Relaxed structures: Fm-3m NbN(100) on I-4 ZnGa2Te4(001)

8 cells of NbN(100) on 2 of ZnGa2Te4(001), with [011] along [100]; the film is strained by −4.0% and −4.0% in the plane and +1.7% along its normal. The learned potential PET-MAD placed the film on the substrate, for up to three pairs of terminations. DFT then relaxed up to 6 Å on each side of the interface, with the rest of the substrate held and the rest of the film rigid, and the same atoms of each slab alone.

The interface (16 Ga, 48 N, 48 Nb, 32 Te and 8 Zn atoms), relaxed in r2SCAN+rVV10:
152
Lattice="5.9775 0 0 0 11.9549 0 0 0 50.4" pbc="T T F"
Ga 2.895 11.887 6.651
Te 1.328 1.666 8.427
Te 4.63 10.312 8.418
Te 4.006 4.975 8.493
Te 1.985 6.967 8.49
Ga 5.97 0.007 9.963
Zn 2.878 2.99 10.065
Ga 0.003 5.982 10.083
Zn 3.096 8.971 10.057
Te 4.394 1.435 11.571
Te 1.575 10.527 11.565
Te 1.542 4.595 11.694
Te 4.434 7.367 11.686
Ga 0 2.989 13.032
Ga 0 8.966 13.032
Te 1.596 1.409 14.41
Te 4.381 4.569 14.41
Te 1.596 7.386 14.41
Te 4.381 10.546 14.41
Zn 0 0 15.988
Ga 2.989 2.989 15.988
Zn 0 5.978 15.988
Ga 2.989 8.966 15.988
Te 4.569 1.596 17.565
Te 1.409 4.381 17.565
Te 4.569 7.574 17.565
Te 1.409 10.359 17.565
Ga 2.989 0 18.943
Ga 2.989 5.978 18.943
Te 1.393 1.58 20.322
Te 4.585 4.397 20.322
Te 1.393 7.558 20.322
Te 4.585 10.375 20.322
Ga 0 0 21.899
Zn 2.989 2.989 21.899
Ga 0 5.978 21.899
Zn 2.989 8.966 21.899
Te 4.397 1.393 23.476
Te 1.58 4.585 23.476
Te 4.397 7.37 23.476
Te 1.58 10.562 23.476
Ga 0 2.989 24.854
Ga 0 8.966 24.854
Te 1.564 1.361 26.207
Te 1.661 7.365 26.162
Te 4.349 10.525 26.2
Te 4.344 4.529 26.274
Zn 0.07 5.981 27.696
Ga 2.921 8.987 27.815
Zn 5.891 11.906 27.822
Ga 2.969 2.829 27.861
Te 4.702 7.68 29.279
Te 1.679 10.682 29.283
Te 4.736 1.702 29.375
Te 1.498 4.484 29.386
Ga 4.029 5.159 29.919
N 0.084 0.052 32.039
N 0.085 9.032 32.04
N 3.073 9.023 32.019
N 3.071 0.05 32.07
Nb 1.58 10.505 32.211
Nb 4.556 1.526 32.336
N 0.084 3.028 32.326
N 3.056 3.035 32.311
N 0.096 6.056 32.302
N 3.054 6.051 32.295
Nb 4.565 10.52 32.325
Nb 1.575 7.575 32.45
Nb 4.575 7.579 32.359
Nb 1.576 1.498 32.469
Nb 1.558 4.523 32.52
Nb 4.566 4.555 32.451
Nb 0.106 0.058 34.374
Nb 3.046 0.063 34.38
Nb 0.106 9.028 34.364
Nb 3.049 9.033 34.359
N 4.566 10.523 34.442
Nb 0.028 3.113 34.522
Nb 3.139 3.116 34.51
Nb 0.021 5.96 34.529
Nb 3.146 5.957 34.516
N 1.577 10.521 34.522
N 1.582 7.447 34.616
N 4.567 7.532 34.643
N 1.579 1.638 34.664
N 4.568 1.553 34.677
N 1.585 4.539 34.87
N 4.569 4.524 35.174
N 0.085 9.075 36.526
N 3.073 9.075 36.524
N 0.085 11.95 36.537
N 3.073 11.95 36.542
N 0.091 2.976 37.049
N 0.09 6.127 36.95
N 3.069 6.122 36.958
N 3.068 2.978 37.056
Nb 1.579 1.397 37.223
Nb 4.569 1.399 37.228
Nb 1.581 7.673 37.223
Nb 4.567 7.674 37.227
Nb 1.579 10.509 37.213
Nb 4.569 10.51 37.215
Nb 1.576 4.571 37.27
Nb 4.57 4.566 37.276
Nb 0.086 0.048 39.402
Nb 3.074 0.048 39.402
N 1.58 1.542 39.403
N 4.568 1.542 39.403
Nb 0.086 3.037 39.402
Nb 3.074 3.037 39.402
N 1.58 4.531 39.403
N 4.568 4.531 39.403
Nb 0.086 6.026 39.402
Nb 3.074 6.026 39.402
N 1.58 7.519 39.403
N 4.568 7.519 39.403
Nb 0.086 9.014 39.402
Nb 3.074 9.014 39.402
N 1.58 10.508 39.403
N 4.568 10.508 39.403
N 0.086 0.047 41.593
N 3.075 0.047 41.593
N 0.086 3.035 41.593
N 3.075 3.035 41.593
N 0.086 6.024 41.593
N 3.075 6.024 41.593
N 0.086 9.013 41.593
N 3.075 9.013 41.593
Nb 1.58 1.542 41.853
Nb 4.569 1.542 41.853
Nb 1.58 4.531 41.853
Nb 4.569 4.531 41.853
Nb 1.58 7.519 41.853
Nb 4.569 7.519 41.853
Nb 1.58 10.508 41.853
Nb 4.569 10.508 41.853
Nb 0.092 0.04 43.785
Nb 3.081 0.04 43.785
Nb 0.092 3.029 43.785
Nb 3.081 3.029 43.785
Nb 0.092 6.017 43.785
Nb 3.081 6.017 43.785
Nb 0.092 9.006 43.785
Nb 3.081 9.006 43.785
N 1.587 1.536 44.107
N 4.576 1.536 44.107
N 1.587 4.524 44.107
N 4.576 4.524 44.107
N 1.587 7.513 44.107
N 4.576 7.513 44.107
N 1.587 10.502 44.107
N 4.576 10.502 44.107

The strained slab of Fm-3m NbN(100) alone (48 N and 48 Nb atoms), relaxed in r2SCAN+rVV10:
96
Lattice="5.9775 0 0 0 11.9549 0 0 0 25.6" pbc="T T F"
N 0.008 0.026 6.804
N 2.997 0.026 6.804
N 0.008 3.015 6.804
N 2.997 3.015 6.804
N 0.008 6.003 6.804
N 2.997 6.003 6.805
N 0.008 8.992 6.804
N 2.997 8.992 6.804
Nb 1.503 1.521 7.183
Nb 4.491 1.52 7.183
Nb 1.502 4.509 7.183
Nb 4.491 4.509 7.183
Nb 1.502 7.498 7.183
Nb 4.491 7.498 7.183
Nb 1.502 10.486 7.183
Nb 4.491 10.487 7.183
Nb 0.008 0.026 9.147
Nb 2.997 0.026 9.147
Nb 0.008 3.014 9.147
Nb 2.997 3.015 9.148
Nb 0.008 6.004 9.147
Nb 2.996 6.003 9.148
Nb 0.007 8.992 9.147
Nb 2.997 8.992 9.147
N 1.503 1.521 9.39
N 4.491 1.52 9.39
N 1.502 4.509 9.39
N 4.492 4.51 9.39
N 1.503 7.499 9.39
N 4.49 7.497 9.39
N 1.502 10.486 9.389
N 4.492 10.487 9.39
N 0.009 0.027 11.435
N 2.996 0.025 11.434
N 0.007 3.013 11.434
N 2.998 3.016 11.435
N 0.009 6.005 11.434
N 2.996 6.002 11.435
N 0.007 8.991 11.434
N 2.998 8.993 11.434
Nb 1.503 1.521 11.794
Nb 4.49 1.519 11.794
Nb 1.501 4.508 11.794
Nb 4.493 4.51 11.794
Nb 1.503 7.499 11.794
Nb 4.49 7.497 11.794
Nb 1.502 10.485 11.794
Nb 4.492 10.487 11.794
Nb 0.008 0.026 13.912
Nb 2.996 0.026 13.912
N 1.502 1.519 13.914
N 4.49 1.519 13.914
Nb 0.008 3.014 13.912
Nb 2.996 3.014 13.912
N 1.502 4.508 13.914
N 4.49 4.508 13.914
Nb 0.008 6.003 13.912
Nb 2.996 6.003 13.912
N 1.502 7.497 13.914
N 4.49 7.497 13.914
Nb 0.008 8.992 13.912
Nb 2.996 8.992 13.912
N 1.502 10.485 13.914
N 4.49 10.485 13.914
N 0.009 0.024 16.103
N 2.997 0.024 16.103
N 0.009 3.013 16.103
N 2.997 3.013 16.103
N 0.009 6.001 16.103
N 2.997 6.001 16.103
N 0.009 8.99 16.103
N 2.997 8.99 16.103
Nb 1.502 1.519 16.363
Nb 4.491 1.519 16.363
Nb 1.502 4.508 16.363
Nb 4.491 4.508 16.363
Nb 1.502 7.497 16.363
Nb 4.491 7.497 16.363
Nb 1.502 10.485 16.363
Nb 4.491 10.485 16.363
Nb 0.014 0.017 18.295
Nb 3.003 0.017 18.295
Nb 0.014 3.006 18.295
Nb 3.003 3.006 18.295
Nb 0.014 5.995 18.295
Nb 3.003 5.995 18.295
Nb 0.014 8.983 18.295
Nb 3.003 8.983 18.295
N 1.509 1.513 18.617
N 4.498 1.513 18.617
N 1.509 4.502 18.617
N 4.498 4.502 18.617
N 1.509 7.49 18.617
N 4.498 7.49 18.617
N 1.509 10.479 18.617
N 4.498 10.479 18.617
